Relaxed crystal structures

PdS2 (R-3m), relaxed in r2SCAN+rVV10:
{"group": "R-3m", "cell": {"a": 3.504, "c": 16.527}, "sites": [["Pd", "3a", 0, 0, 0], ["S", "6c", 0, 0, 0.2571]]}

Pd2HfS6 (P-3m1), relaxed in r2SCAN+rVV10:
{"group": "P-3m1", "cell": {"a": 3.552, "c": 16.941}, "sites": [["Hf", "1a", 0, 0, 0], ["Pd", "2d", "1/3", "2/3", 0.6605], ["S", "2d", "1/3", "2/3", 0.9131], ["S", "2c", 0, 0, 0.2667], ["S", "2d", "1/3", "2/3", 0.4122]]}

Pd2SnS6 (P-3m1), relaxed in r2SCAN+rVV10:
{"group": "P-3m1", "cell": {"a": 3.564, "c": 16.773}, "sites": [["Sn", "1a", 0, 0, 0], ["Pd", "2d", "1/3", "2/3", 0.6615], ["S", "2d", "1/3", "2/3", 0.9106], ["S", "2c", 0, 0, 0.2654], ["S", "2d", "1/3", "2/3", 0.4116]]}

Pd2HfS6 (P-3m1), relaxed in r2SCAN+rVV10:
{"group": "P-3m1", "cell": {"a": 3.566, "c": 16.051}, "sites": [["Hf", "1a", 0, 0, 0], ["Pd", "2c", 0, 0, 0.3481], ["S", "2d", "1/3", "2/3", 0.0914], ["S", "2d", "1/3", "2/3", 0.7285], ["S", "2d", "1/3", "2/3", 0.4239]]}

Pd2HfS6 (R-3m), relaxed in r2SCAN+rVV10:
{"group": "R-3m", "cell": {"a": 3.566, "c": 48.886}, "sites": [["Hf", "3a", 0, 0, 0], ["Pd", "6c", 0, 0, 0.4501], ["S", "6c", 0, 0, 0.3033], ["S", "6c", 0, 0, 0.0915], ["S", "6c", 0, 0, 0.1917]]}

Pd2HfS6 (P3m1), relaxed in r2SCAN+rVV10:
{"group": "P3m1", "cell": {"a": 3.565, "c": 16.253}, "sites": [["Hf", "1a", 0, 0, 0], ["Pd", "1b", "1/3", "2/3", 0.3508], ["Pd", "1b", "1/3", "2/3", 0.651], ["S", "1c", "2/3", "1/3", 0.0903], ["S", "1a", 0, 0, 0.275], ["S", "1c", "2/3", "1/3", 0.4257], ["S", "1a", 0, 0, 0.5762], ["S", "1c", "2/3", "1/3", 0.727], ["S", "1b", "1/3", "2/3", 0.9098]]}

Pd2HfSe2S4 (P-3m1), relaxed in r2SCAN+rVV10:
{"group": "P-3m1", "cell": {"a": 3.608, "c": 17.094}, "sites": [["Hf", "1a", 0, 0, 0], ["Pd", "2d", "1/3", "2/3", 0.67], ["S", "2d", "1/3", "2/3", 0.0847], ["S", "2c", 0, 0, 0.2587], ["Se", "2d", "1/3", "2/3", 0.409]]}
